Relaxed surfaces of Ag39Te4 (P-42m)

Miller indices refer to the conventional cell with roughly a = 5.8 Å, c = 23.8 Å. A slab's termination, or an adsorbate's site, needn't be the most stable one. Unless it was free, the lattice is the bulk crystal's, which may come from another functional.

A (102) slab (156 Ag and 16 Te atoms), relaxed in r2SCAN+rVV10 with the first 66 atoms held:
172
Lattice="11.7193 0 0 0 26.4775 0 0 0 24.9088" pbc="T T F"
Ag 0 4.485 10.694
Ag 2.93 4.519 10.711
Ag 5.86 4.485 10.694
Ag 8.789 4.519 10.711
Ag 0 17.726 10.695
Ag 2.93 17.735 10.699
Ag 5.86 17.726 10.695
Ag 8.789 17.735 10.699
Ag 1.475 15.303 11.144
Ag 4.38 15.293 11.144
Ag 7.335 15.303 11.144
Ag 10.239 15.293 11.144
Ag 1.48 2.094 11.164
Ag 4.385 2.088 11.156
Ag 7.339 2.094 11.164
Ag 10.244 2.088 11.156
Ag 2.93 12.782 11.522
Ag 8.789 12.782 11.522
Ag 0 12.881 11.571
Ag 5.86 12.881 11.571
Ag 0 26.143 11.582
Ag 2.93 26.135 11.578
Ag 5.86 26.143 11.582
Ag 8.789 26.135 11.578
Te 1.398 10.376 12.043
Te 7.258 10.376 12.043
Ag 1.464 23.717 12.019
Ag 4.396 23.723 12.023
Ag 7.324 23.717 12.019
Ag 10.256 23.723 12.023
Ag 2.93 8.052 12.454
Ag 8.789 8.052 12.454
Ag 0 21.29 12.454
Ag 2.93 21.29 12.454
Ag 5.86 21.29 12.454
Ag 8.789 21.29 12.454
Te 1.398 5.727 12.866
Te 7.258 5.727 12.866
Ag 1.464 18.864 12.889
Ag 4.396 18.858 12.886
Ag 7.324 18.864 12.889
Ag 10.256 18.858 12.886
Ag 0 3.222 13.338
Ag 5.86 3.222 13.338
Ag 0 16.438 13.327
Ag 2.93 16.446 13.33
Ag 5.86 16.438 13.327
Ag 8.789 16.446 13.33
Ag 2.93 3.321 13.387
Ag 8.789 3.321 13.387
Ag 1.48 14.009 13.745
Ag 7.339 14.009 13.745
Ag 1.475 0.8 13.765
Ag 4.38 0.81 13.764
Ag 7.335 0.8 13.765
Ag 10.239 0.81 13.764
Ag 4.385 14.015 13.753
Ag 10.244 14.015 13.753
Ag 0 11.618 14.215
Ag 2.93 11.584 14.198
Ag 5.86 11.618 14.215
Ag 8.789 11.584 14.198
Ag 2.93 24.846 14.21
Ag 8.789 24.846 14.21
Ag 0 24.854 14.214
Ag 5.86 24.854 14.214
Te 7.307 7.908 6.891
Te 1.553 8.023 7.425
Ag 0.039 23.777 7.378
Ag 2.896 23.779 7.38
Ag 1.468 21.37 7.685
Ag 4.392 21.401 7.733
Ag 10.26 21.4 7.732
Ag 7.327 21.385 7.763
Ag 0.076 5.738 8.119
Ag 0.008 18.98 8.103
Ag 2.924 18.98 8.104
Ag 5.854 18.996 8.094
Ag 8.797 18.996 8.092
Ag 8.797 5.923 8.237
Ag 3.116 5.916 8.337
Ag 5.974 5.898 8.281
Ag 1.518 3.358 8.53
Ag 7.355 3.388 8.532
Ag 1.466 16.56 8.543
Ag 4.391 16.594 8.528
Ag 7.324 16.603 8.532
Ag 10.258 16.595 8.529
Ag 4.424 3.399 8.569
Ag 10.264 3.394 8.558
Ag 8.926 9.271 8.702
Ag 2.965 0.954 8.946
Ag 5.993 9.36 8.875
Ag 2.899 14.176 8.949
Ag 5.903 14.228 8.942
Ag 8.741 14.234 8.928
Ag 5.879 0.968 8.969
Ag 8.794 0.965 8.962
Ag 11.717 0.972 8.954
Ag 0.032 14.177 8.958
Te 10.158 11.85 9.119
Te 4.484 11.842 9.169
Ag 4.427 25.034 9.364
Ag 7.329 25.031 9.375
Ag 10.238 25.04 9.363
Ag 1.466 25.085 9.393
Ag 3.062 9.304 9.532
Ag 0.171 9.58 9.464
Ag 5.87 22.632 9.817
Ag 8.786 22.636 9.816
Ag 2.941 22.595 9.881
Ag 11.71 22.593 9.88
Ag 1.386 7.085 10.317
Te 10.213 7.289 10.284
Ag 1.465 20.148 10.287
Ag 4.4 20.164 10.292
Ag 7.325 20.158 10.289
Ag 10.251 20.163 10.291
Te 4.886 7.395 10.579
Te 10.745 8.709 14.33
Te 4.354 8.814 14.625
Ag 7.245 9.018 14.592
Ag 1.465 22.423 14.619
Ag 4.391 22.418 14.618
Ag 7.325 22.433 14.621
Ag 10.26 22.417 14.617
Ag 5.851 19.988 15.029
Ag 8.801 19.986 15.028
Ag 0.01 19.949 15.092
Ag 2.926 19.945 15.093
Ag 6.03 6.523 15.445
Ag 8.921 6.799 15.377
Ag 1.47 17.55 15.534
Ag 4.378 17.541 15.546
Ag 7.326 17.496 15.516
Ag 10.286 17.547 15.545
Te 10.343 4.262 15.74
Te 4.298 4.253 15.789
Ag 0.019 15.135 15.94
Ag 2.935 15.138 15.947
Ag 0.044 1.875 15.967
Ag 2.881 1.869 15.981
Ag 5.892 1.926 15.951
Ag 8.759 1.927 15.96
Ag 0.133 6.743 16.034
Ag 5.857 15.131 15.954
Ag 8.825 15.149 15.962
Ag 3.066 6.833 16.207
Ag 10.284 12.704 16.34
Ag 1.495 12.715 16.377
Ag 4.405 12.709 16.351
Ag 7.377 12.745 16.379
Ag 1.464 25.978 16.377
Ag 4.398 25.986 16.38
Ag 7.325 26.021 16.366
Ag 10.251 25.987 16.381
Ag 0.115 10.205 16.628
Ag 8.976 10.187 16.572
Ag 2.937 10.181 16.672
Ag 5.936 10.366 16.79
Ag 2.937 23.585 16.817
Ag 5.868 23.6 16.806
Ag 8.783 23.6 16.805
Ag 11.713 23.585 16.815
Ag 1.467 21.196 17.146
Ag 4.4 21.181 17.177
Ag 7.327 21.211 17.224
Ag 10.252 21.18 17.176
Te 7.413 8.08 17.484
Ag 5.899 18.804 17.531
Ag 8.755 18.802 17.529
Te 1.447 8.196 18.018

A (201) slab (156 Ag and 16 Te atoms), relaxed in r2SCAN+rVV10 with the first 59 atoms held:
172
Lattice="5.8596 0 0 0 47.8456 0 0 0 26.0294" pbc="T T F"
Te 1.398 9.005 11.018
Te 4.462 32.912 11.151
Ag 0 22.846 11.318
Ag 2.93 22.846 11.318
Ag 0 46.769 11.318
Ag 2.93 46.769 11.318
Te 4.462 12.781 11.484
Te 1.398 36.688 11.617
Ag 0 2.859 11.804
Ag 2.93 2.85 11.802
Ag 0 26.791 11.805
Ag 2.93 26.782 11.804
Ag 1.48 40.679 12.027
Ag 4.385 40.687 12.033
Ag 1.475 16.762 12.053
Ag 4.38 16.752 12.057
Ag 0 6.796 12.289
Ag 2.93 6.905 12.303
Ag 0 30.681 12.285
Ag 2.93 30.719 12.289
Ag 1.464 20.699 12.528
Ag 4.396 20.692 12.526
Ag 1.463 44.614 12.53
Ag 4.396 44.621 12.53
Ag 0 10.706 12.772
Ag 2.93 10.706 12.772
Ag 2.93 34.628 12.772
Ag 1.464 0.713 13.016
Ag 4.396 0.719 13.017
Ag 1.463 24.642 13.014
Ag 4.396 24.636 13.014
Ag 2.93 14.506 13.241
Ag 0 14.615 13.254
Ag 2.93 38.538 13.254
Ag 0 38.576 13.259
Ag 1.475 4.649 13.49
Ag 4.38 4.659 13.487
Ag 1.48 28.578 13.516
Ag 4.385 28.57 13.51
Ag 0 18.552 13.74
Ag 2.93 18.561 13.741
Ag 0 42.466 13.739
Ag 2.93 42.475 13.74
Te 1.398 32.569 13.926
Te 4.462 8.63 14.059
Ag 0 22.488 14.226
Ag 2.93 22.488 14.226
Ag 0 46.41 14.226
Ag 2.93 46.41 14.226
Te 4.462 36.345 14.392
Te 1.398 12.406 14.525
Ag 0 2.509 14.712
Ag 2.93 2.5 14.711
Ag 0 26.423 14.711
Ag 2.93 26.414 14.71
Ag 1.48 16.397 14.935
Ag 4.385 16.405 14.941
Ag 1.475 40.326 14.961
Ag 4.38 40.316 14.965
Te 3.57 6.944 6.726
Ag 3.009 16.631 6.973
Ag 5.798 16.628 6.978
Ag 4.583 4.46 7.057
Ag 1.502 1.525 7.332
Ag 4.457 1.545 7.327
Ag 1.6 5.11 7.565
Ag 0.062 39.229 7.615
Ag 2.858 39.233 7.623
Te 1.599 33.048 7.688
Te 1.477 14.466 7.825
Ag 4.421 29.326 7.88
Ag 1.502 29.365 7.909
Ag 2.958 19.245 7.976
Ag 5.842 19.242 7.978
Ag 2.931 43.155 8.042
Ag 5.856 43.153 8.051
Te 4.39 37.02 8.423
Ag 0.02 47.14 8.379
Ag 2.96 47.158 8.377
Ag 0.007 23.21 8.495
Ag 2.933 23.211 8.496
Ag 5.548 6.707 8.87
Ag 0.029 27.142 8.904
Ag 2.931 27.14 8.91
Ag 0.079 3.24 9.016
Ag 2.978 3.205 9.009
Ag 5.636 34.566 9.107
Ag 1.461 41.037 9.178
Ag 4.38 41.026 9.193
Ag 2.691 7.179 9.296
Ag 4.4 17.146 9.29
Ag 1.476 17.162 9.288
Ag 0.055 31.306 9.29
Ag 2.943 31.275 9.403
Ag 1.468 21.045 9.552
Ag 4.399 21.085 9.588
Ag 1.474 45.029 9.561
Ag 4.399 45.022 9.574
Ag 2.655 34.79 9.661
Ag 4.418 1.05 10.144
Ag 1.47 25.015 10.082
Ag 4.402 25.031 10.073
Ag 1.483 1.026 10.15
Ag 0.044 14.919 10.299
Ag 2.918 14.888 10.301
Ag 2.941 38.752 10.386
Ag 5.783 38.806 10.371
Ag 1.428 5.049 10.625
Ag 1.467 28.957 10.629
Ag 4.399 28.975 10.603
Ag 4.333 5.029 10.665
Ag 4.446 8.787 10.764
Ag 0.005 18.956 10.886
Ag 2.93 18.963 10.884
Ag 0.004 42.854 10.865
Ag 2.925 42.862 10.863
Ag 1.457 36.274 14.498
Ag 4.34 12.361 14.804
Ag 2.944 30.49 15.112
Ag 5.779 30.451 15.131
Ag 0.063 6.471 15.229
Ag 2.893 6.502 15.2
Ag 1.461 20.359 15.412
Ag 4.392 20.37 15.402
Ag 1.467 44.265 15.404
Ag 4.402 44.267 15.412
Ag 1.466 0.357 15.946
Ag 1.462 24.272 15.892
Ag 4.391 24.282 15.894
Ag 4.402 0.346 15.954
Ag 3.327 10.095 16.317
Ag 2.91 14.332 16.343
Ag 0.004 33.189 16.349
Ag 2.907 33.161 16.316
Ag 0.041 38.028 16.344
Ag 2.98 38.01 16.287
Ag 1.488 4.265 16.384
Ag 4.393 4.261 16.378
Ag 5.831 14.286 16.399
Ag 1.453 28.281 16.403
Ag 4.374 28.289 16.373
Ag 2.918 18.236 16.622
Ag 5.857 18.235 16.615
Ag 0.358 10.711 16.654
Ag 0.015 42.118 16.666
Ag 2.943 42.128 16.666
Ag 0.012 46.107 17.131
Ag 2.934 46.106 17.128
Ag 2.929 22.13 17.16
Ag 5.848 22.131 17.16
Te 1.5 35.631 17.2
Te 1.416 8.209 17.306
Ag 2.938 2.148 17.549
Ag 0.007 2.167 17.543
Ag 2.928 26.153 17.57
Ag 5.841 26.157 17.57
Ag 1.506 39.965 17.716
Ag 4.421 39.976 17.73
Te 4.245 12.291 17.83
Ag 1.447 16.209 17.818
Ag 4.384 16.223 17.825
Ag 0.049 30.222 17.846
Ag 2.851 30.23 17.829
Ag 5.807 5.925 18.033
Ag 3.02 6.021 17.986
Ag 4.388 19.976 18.244
Ag 1.475 43.952 18.208
Ag 4.408 43.954 18.213
Ag 1.458 19.988 18.258
Te 4.378 32.376 18.526
Ag 1.455 24.004 18.672
Ag 4.387 23.998 18.686

A (101) slab (78 Ag and 8 Te atoms), relaxed in r2SCAN+rVV10 with the first 43 atoms held:
86
Lattice="5.8596 0 0 0 24.4551 0 0 0 26.7478" pbc="T T F"
Ag 1.475 3.321 10.988
Ag 4.38 3.331 10.985
Ag 0 9.42 10.995
Ag 2.93 9.42 10.995
Ag 1.475 15.518 11.001
Ag 4.38 15.508 11.004
Ag 0 21.647 10.995
Ag 2.93 21.647 10.995
Ag 2.93 1.042 11.945
Ag 0 1.051 11.947
Ag 2.93 13.137 11.912
Ag 0 13.244 11.938
Ag 1.464 19.371 11.941
Ag 4.396 19.364 11.938
Te 4.462 7.206 12.026
Ag 0 4.856 12.886
Ag 2.93 4.893 12.895
Te 1.398 10.899 12.938
Ag 0 17.095 12.889
Ag 2.93 17.104 12.891
Ag 1.463 23.229 12.892
Ag 4.396 23.222 12.891
Ag 2.93 8.718 13.839
Ag 1.48 14.813 13.819
Ag 4.385 14.821 13.826
Ag 0 20.945 13.839
Ag 2.93 20.945 13.839
Ag 1.48 2.622 13.859
Ag 4.385 2.614 13.852
Te 1.398 6.536 14.74
Ag 0 0.34 14.789
Ag 2.93 0.331 14.787
Ag 2.93 12.542 14.783
Ag 0 12.579 14.792
Ag 1.463 18.662 14.786
Ag 4.396 18.668 14.787
Ag 0 4.191 15.74
Te 4.462 10.229 15.652
Ag 0 16.384 15.731
Ag 2.93 16.393 15.733
Ag 1.464 22.52 15.737
Ag 4.396 22.526 15.74
Ag 2.93 4.298 15.766
Ag 0.006 18.439 7.338
Ag 2.925 18.442 7.335
Ag 1.468 16.181 8.209
Ag 4.394 16.185 8.198
Ag 2.932 22.345 8.232
Ag 5.856 22.344 8.229
Te 1.423 7.892 9.048
Ag 2.882 13.939 9.102
Ag 0.053 13.951 9.106
Ag 1.464 20.089 9.078
Ag 4.396 20.094 9.07
Ag 2.927 1.738 9.177
Ag 5.858 1.756 9.187
Te 4.411 11.723 9.831
Ag 1.461 23.941 10.013
Ag 4.397 23.945 10.022
Ag 0.074 5.632 10.083
Ag 2.934 17.813 10.084
Ag 5.855 17.803 10.087
Ag 2.858 5.776 10.195
Ag 1.47 10.18 15.828
Ag 1.476 1.907 16.638
Ag 4.383 1.918 16.626
Ag 1.49 14.195 16.695
Ag 4.409 14.172 16.702
Ag 0 20.232 16.714
Ag 2.93 20.231 16.714
Ag 2.924 7.929 16.927
Ag 0.035 7.953 17.002
Ag 4.396 17.972 17.546
Ag 2.979 11.93 17.626
Ag 1.465 17.976 17.553
Ag 2.935 24.052 17.64
Ag 5.857 24.058 17.637
Ag 0.059 11.985 17.688
Te 4.41 5.709 17.937
Ag 1.465 21.819 18.508
Ag 4.396 21.808 18.52
Ag 0.055 3.464 18.567
Ag 2.883 3.474 18.57
Te 1.501 9.774 18.735
Ag 1.469 1.219 19.369
Ag 4.397 1.214 19.38
